Relaxed structures from a DFT study of atomic C adsorbed on Co/Si-terminated CoSi(100) precovered with 15.4 Si per nm²

They can include metastable forms and reference structures, such as a clean host or a free molecule. Learned potentials proposed many of the starting structures, and made any amorphous part.

A slab (CCo48Si66), relaxed in rev-vdW-DF2 with the first 48 atoms held:
115
Lattice="12.4992 0 0 -3.1248 9.3744 0 0 0 22.5" pbc="T T F"
Co 0 2.219 6
Co 6.25 2.219 6
Co 3.125 5.344 6
Co 9.374 5.344 6
Co 0 8.469 6
Co 6.25 8.469 6
Si 0.983 0 6.055
Si 7.232 0 6.055
Si 4.107 3.125 6.055
Si 10.357 3.125 6.055
Si 0.983 6.25 6.055
Si 7.232 6.25 6.055
Si 4.687 0.58 6.874
Si 10.937 0.58 6.874
Co 2.468 1.562 6.929
Co 8.718 1.562 6.929
Si 1.562 3.704 6.874
Si 7.812 3.704 6.874
Co -0.657 4.687 6.929
Co 5.593 4.687 6.929
Si -1.562 6.829 6.874
Si 4.687 6.829 6.874
Co 2.468 7.812 6.929
Co 8.718 7.812 6.929
Co 4.687 2.468 8.21
Co 10.937 2.468 8.21
Co 1.562 5.593 8.21
Co 7.812 5.593 8.21
Co -1.562 8.718 8.21
Co 4.687 8.718 8.21
Si 0.58 1.562 8.264
Si 6.829 1.562 8.264
Si 3.704 4.687 8.264
Si 9.954 4.687 8.264
Si 0.58 7.812 8.264
Si 6.829 7.812 8.264
Co 5.344 0 9.139
Co 11.594 0 9.139
Si 3.125 0.983 9.084
Si 9.374 0.983 9.084
Co 2.219 3.125 9.139
Co 8.469 3.125 9.139
Si 0 4.107 9.084
Si 6.25 4.107 9.084
Co -0.906 6.25 9.139
Co 5.344 6.25 9.139
Si 3.125 7.232 9.084
Si 9.374 7.232 9.084
Co -0.004 2.212 10.413
Co 6.248 2.209 10.447
Co 3.142 5.344 10.439
Co 9.355 5.323 10.427
Co 0.016 8.466 10.432
Co 6.24 8.463 10.438
Si 1 0.001 10.473
Si 7.231 0.006 10.506
Si 4.12 3.121 10.493
Si 10.342 3.117 10.477
Si 0.989 6.251 10.472
Si 7.228 6.255 10.488
Si 4.704 0.584 11.308
Si 10.94 0.569 11.274
Co 2.513 1.577 11.347
Si 1.559 3.697 11.27
Si 7.803 3.705 11.299
Co -0.671 4.681 11.314
Si -1.57 6.829 11.259
Si 4.708 6.838 11.315
Co 2.486 7.807 11.345
Co 8.734 7.819 11.309
Co 8.714 1.552 11.383
Co 5.588 4.701 11.369
Si 0.618 1.581 12.642
Co 1.594 5.52 12.631
Co -1.523 8.706 12.635
Co 10.927 2.391 12.653
Co 7.789 5.617 12.668
Si 6.888 7.854 12.748
Co 4.723 8.688 12.734
Si 6.825 1.513 12.822
Co 4.693 2.444 12.761
Si 3.723 4.644 12.754
Si 9.923 4.623 12.763
Si 0.573 7.745 12.774
Si -0.084 4.052 13.432
Si 9.405 7.136 13.426
Si 3.148 0.894 13.495
Si 6.276 4.029 13.477
Co -0.986 6.176 13.455
Si 3.128 7.135 13.45
Co 8.612 9.364 13.534
Si 9.359 0.94 13.584
Co 2.056 3.118 13.623
Co 8.4 3.1 13.556
Co 2.147 9.239 13.554
Co 5.331 6.245 13.717
Si 11.415 1.84 14.88
Si 2.116 5.293 14.964
Si -1.944 9.27 15.017
Si 7.67 6.206 15.05
Si 5.088 8.37 15.105
Si 4.749 2.553 15.211
Si 4.404 4.905 15.449
Si -0.692 7.307 15.408
Si 1.62 7.772 15.407
Si 9.019 4.348 15.469
Si -1.182 5.043 15.571
Si 6.233 0.077 15.747
Si 2.457 1.846 15.721
Si 0.677 3.413 15.711
Si 8.371 8.439 15.708
Si 7.891 2.378 15.837
Si 9.632 0.765 16.045
C 6.183 1.837 16.14
Si 5.756 6.518 16.422

A slab (CCo48Si66), relaxed in rev-vdW-DF2 with the first 48 atoms held:
115
Lattice="12.4992 0 0 -3.1248 9.3744 0 0 0 22.5" pbc="T T F"
Co 0 2.219 6
Co 6.25 2.219 6
Co 3.125 5.344 6
Co 9.374 5.344 6
Co 0 8.469 6
Co 6.25 8.469 6
Si 0.983 0 6.055
Si 7.232 0 6.055
Si 4.107 3.125 6.055
Si 10.357 3.125 6.055
Si 0.983 6.25 6.055
Si 7.232 6.25 6.055
Si 4.687 0.58 6.874
Si 10.937 0.58 6.874
Co 2.468 1.562 6.929
Co 8.718 1.562 6.929
Si 1.562 3.704 6.874
Si 7.812 3.704 6.874
Co -0.657 4.687 6.929
Co 5.593 4.687 6.929
Si -1.562 6.829 6.874
Si 4.687 6.829 6.874
Co 2.468 7.812 6.929
Co 8.718 7.812 6.929
Co 4.687 2.468 8.21
Co 10.937 2.468 8.21
Co 1.562 5.593 8.21
Co 7.812 5.593 8.21
Co -1.562 8.718 8.21
Co 4.687 8.718 8.21
Si 0.58 1.562 8.264
Si 6.829 1.562 8.264
Si 3.704 4.687 8.264
Si 9.954 4.687 8.264
Si 0.58 7.812 8.264
Si 6.829 7.812 8.264
Co 5.344 0 9.139
Co 11.594 0 9.139
Si 3.125 0.983 9.084
Si 9.374 0.983 9.084
Co 2.219 3.125 9.139
Co 8.469 3.125 9.139
Si 0 4.107 9.084
Si 6.25 4.107 9.084
Co -0.906 6.25 9.139
Co 5.344 6.25 9.139
Si 3.125 7.232 9.084
Si 9.374 7.232 9.084
Co 0.01 2.236 10.425
Co 6.255 2.211 10.437
Co 9.376 5.33 10.441
Co -0.003 8.455 10.43
Co 6.253 8.464 10.422
Si 0.991 0.01 10.483
Si 7.234 0.005 10.463
Si 4.115 3.125 10.48
Si 10.358 3.144 10.467
Co 3.123 5.334 10.451
Si 0.977 6.237 10.502
Si 7.242 6.244 10.488
Si 4.689 0.562 11.281
Si 10.948 0.586 11.265
Co 2.485 1.56 11.33
Si 1.588 3.704 11.31
Si 7.82 3.7 11.301
Si -1.575 6.846 11.272
Si 4.714 6.803 11.28
Co 8.729 7.835 11.321
Co 8.713 1.562 11.356
Co -0.645 4.687 11.38
Co 5.614 4.684 11.359
Co 2.459 7.807 11.35
Co 4.727 2.417 12.641
Co 10.95 2.43 12.6
Co 4.713 8.659 12.613
Si 6.839 1.52 12.747
Si 0.621 1.622 12.721
Si 3.74 4.644 12.748
Co 1.571 5.544 12.746
Co 7.821 5.572 12.674
Si 6.873 7.85 12.699
Co -1.552 8.738 12.676
Si 9.942 4.63 12.816
Si 0.567 7.769 12.78
Si 3.161 7.12 13.409
Si 9.335 0.845 13.467
Si 3.162 0.882 13.466
Si -0.006 4.047 13.531
Si 6.292 3.997 13.512
Co -1.019 6.236 13.485
Si 9.354 7.183 13.451
Co 11.59 0.096 13.621
Co 2.256 3.05 13.604
Co 8.447 3.013 13.645
Co 5.397 6.241 13.631
Co 2.21 9.265 13.578
Si 11.054 2.157 14.834
Si 4.595 8.715 14.914
Si 4.497 2.793 14.961
Si 7.404 6.33 14.994
Si -2.136 9.372 15.006
Si 2.027 5.826 15.189
C -0.546 3.674 15.407
Si 4.27 5.146 15.37
Si -0.814 7.443 15.409
Si 8.623 4.436 15.533
Si -1.619 5.212 15.533
Si 1.479 8.173 15.558
Si 5.889 0.823 15.693
Si 1.268 3.686 15.695
Si 2.454 1.723 15.82
Si 7.923 2.221 15.841
Si 8.34 8.374 15.837
Si 9.712 0.657 16.015
Si 5.46 6.91 16.299

A slab (CCo48Si66), relaxed in rev-vdW-DF2 with the first 48 atoms held:
115
Lattice="12.4992 0 0 -3.1248 9.3744 0 0 0 22.5" pbc="T T F"
Co 0 2.219 6
Co 6.25 2.219 6
Co 3.125 5.344 6
Co 9.374 5.344 6
Co 0 8.469 6
Co 6.25 8.469 6
Si 0.983 0 6.055
Si 7.232 0 6.055
Si 4.107 3.125 6.055
Si 10.357 3.125 6.055
Si 0.983 6.25 6.055
Si 7.232 6.25 6.055
Si 4.687 0.58 6.874
Si 10.937 0.58 6.874
Co 2.468 1.562 6.929
Co 8.718 1.562 6.929
Si 1.562 3.704 6.874
Si 7.812 3.704 6.874
Co -0.657 4.687 6.929
Co 5.593 4.687 6.929
Si -1.562 6.829 6.874
Si 4.687 6.829 6.874
Co 2.468 7.812 6.929
Co 8.718 7.812 6.929
Co 4.687 2.468 8.21
Co 10.937 2.468 8.21
Co 1.562 5.593 8.21
Co 7.812 5.593 8.21
Co -1.562 8.718 8.21
Co 4.687 8.718 8.21
Si 0.58 1.562 8.264
Si 6.829 1.562 8.264
Si 3.704 4.687 8.264
Si 9.954 4.687 8.264
Si 0.58 7.812 8.264
Si 6.829 7.812 8.264
Co 5.344 0 9.139
Co 11.594 0 9.139
Si 3.125 0.983 9.084
Si 9.374 0.983 9.084
Co 2.219 3.125 9.139
Co 8.469 3.125 9.139
Si 0 4.107 9.084
Si 6.25 4.107 9.084
Co -0.906 6.25 9.139
Co 5.344 6.25 9.139
Si 3.125 7.232 9.084
Si 9.374 7.232 9.084
Co 0.012 2.208 10.425
Co 6.249 2.214 10.426
Co 3.129 5.338 10.446
Co 9.371 5.345 10.431
Co 0 8.457 10.439
Co 6.254 8.454 10.427
Si 4.108 3.136 10.478
Si 10.363 3.131 10.466
Si 0.988 6.248 10.498
Si 7.237 6.259 10.487
Si -2.136 9.371 10.484
Si 4.111 9.364 10.484
Si 4.69 0.581 11.27
Si 10.944 0.575 11.275
Co 8.722 1.56 11.326
Si 1.572 3.706 11.307
Si 7.815 3.717 11.272
Co -0.647 4.688 11.319
Si -1.553 6.836 11.292
Si 4.702 6.816 11.303
Co 2.486 7.806 11.333
Co 2.477 1.562 11.351
Co 5.601 4.703 11.354
Co 8.727 7.832 11.367
Co 10.97 2.414 12.638
Co 4.686 2.47 12.634
Si 0.605 1.532 12.711
Si 6.839 1.53 12.742
Co 1.624 5.569 12.717
Co 7.821 5.592 12.668
Si 6.852 7.799 12.725
Co 4.725 8.648 12.673
Co -1.568 8.713 12.689
Si 3.738 4.666 12.773
Si 9.966 4.661 12.756
Si 0.595 7.785 12.785
Si 9.329 0.934 13.436
Si -0.024 4.085 13.429
Co 5.336 0.007 13.476
Si 3.164 0.86 13.466
Co 8.45 3.087 13.476
Si 6.299 3.987 13.456
Co -0.956 6.226 13.526
Si 9.396 7.138 13.491
Si 3.123 7.198 13.475
Co 2.147 3.041 13.626
Co 11.53 0.001 13.679
Co 5.404 6.181 13.716
Si 11.466 2.023 14.896
Si 4.313 2.774 14.967
Si 7.686 6.001 15.036
Si -1.759 9.05 15.061
Si 2.002 5.619 15.244
Si 4.947 8.031 15.175
Si 5.993 1.204 15.42
Si 9.092 4.152 15.436
Si -1.19 5.024 15.543
Si 4.286 5.041 15.464
Si 8.285 1.989 15.595
Si 2.583 8.332 15.635
Si 9.949 0.226 15.713
Si 0.794 3.543 15.693
Si -0.373 7.215 15.659
Si 2.302 1.761 15.836
Si 8.663 8.105 15.873
C 1.355 7.1 16.159
Si 5.867 6.313 16.536

A slab (CCo48Si66), relaxed in rev-vdW-DF2 with the first 48 atoms held:
115
Lattice="12.4992 0 0 -3.1248 9.3744 0 0 0 22.5" pbc="T T F"
Co 0 2.219 6
Co 6.25 2.219 6
Co 3.125 5.344 6
Co 9.374 5.344 6
Co 0 8.469 6
Co 6.25 8.469 6
Si 0.983 0 6.055
Si 7.232 0 6.055
Si 4.107 3.125 6.055
Si 10.357 3.125 6.055
Si 0.983 6.25 6.055
Si 7.232 6.25 6.055
Si 4.687 0.58 6.874
Si 10.937 0.58 6.874
Co 2.468 1.562 6.929
Co 8.718 1.562 6.929
Si 1.562 3.704 6.874
Si 7.812 3.704 6.874
Co -0.657 4.687 6.929
Co 5.593 4.687 6.929
Si -1.562 6.829 6.874
Si 4.687 6.829 6.874
Co 2.468 7.812 6.929
Co 8.718 7.812 6.929
Co 4.687 2.468 8.21
Co 10.937 2.468 8.21
Co 1.562 5.593 8.21
Co 7.812 5.593 8.21
Co -1.562 8.718 8.21
Co 4.687 8.718 8.21
Si 0.58 1.562 8.264
Si 6.829 1.562 8.264
Si 3.704 4.687 8.264
Si 9.954 4.687 8.264
Si 0.58 7.812 8.264
Si 6.829 7.812 8.264
Co 5.344 0 9.139
Co 11.594 0 9.139
Si 3.125 0.983 9.084
Si 9.374 0.983 9.084
Co 2.219 3.125 9.139
Co 8.469 3.125 9.139
Si 0 4.107 9.084
Si 6.25 4.107 9.084
Co -0.906 6.25 9.139
Co 5.344 6.25 9.139
Si 3.125 7.232 9.084
Si 9.374 7.232 9.084
Co 0.008 2.205 10.426
Co 6.246 2.205 10.446
Co 3.144 5.334 10.436
Co 9.363 5.341 10.443
Co 0.007 8.47 10.444
Co 6.259 8.459 10.431
Si 0.995 0.002 10.482
Si 7.239 0.007 10.476
Si 4.117 3.122 10.478
Si 10.359 3.134 10.467
Si 0.985 6.253 10.47
Si 7.24 6.258 10.492
Si 4.701 0.581 11.305
Si 10.943 0.582 11.271
Co 8.724 1.572 11.334
Si 1.56 3.69 11.274
Si 7.806 3.724 11.288
Co -0.666 4.7 11.328
Si -1.566 6.848 11.277
Si 4.721 6.827 11.272
Co 2.468 7.825 11.329
Co 2.497 1.571 11.368
Co 5.608 4.7 11.364
Co 8.731 7.839 11.365
Co 10.966 2.411 12.637
Co 1.608 5.513 12.624
Si 0.605 1.552 12.688
Co 4.683 2.435 12.699
Si 3.731 4.628 12.722
Co 7.791 5.613 12.711
Si 6.861 7.813 12.721
Co -1.546 8.722 12.68
Co 4.74 8.668 12.653
Si 6.839 1.52 12.761
Si 9.944 4.659 12.756
Si 0.593 7.777 12.767
Si 3.159 7.103 13.338
Si 9.326 0.955 13.445
Si -0.053 4.094 13.447
Si 3.156 0.88 13.499
Co 8.435 3.107 13.518
Si 6.269 4.011 13.498
Co -0.956 6.231 13.504
Si 9.395 7.15 13.486
Co 11.57 0.017 13.729
Co 2.096 3.101 13.653
Co 5.316 6.249 13.726
Co 2.254 9.277 13.652
Si 11.527 2.056 14.874
Si 2.204 5.3 14.943
Si 4.48 2.584 15.038
Si -1.903 9.252 14.999
Si 7.658 6.089 15.081
Si 4.894 8.203 15.078
Si 9.136 4.286 15.407
Si 1.799 7.72 15.363
Si 4.47 4.896 15.479
Si -0.548 7.361 15.475
Si 6.333 1.278 15.64
Si -1.111 5.103 15.609
Si 9.976 0.178 15.676
Si 8.543 2.094 15.723
C 3.19 8.857 15.688
Si 2.35 1.816 15.84
Si 0.759 3.555 15.8
Si 8.692 8.113 15.984
Si 5.787 6.476 16.514
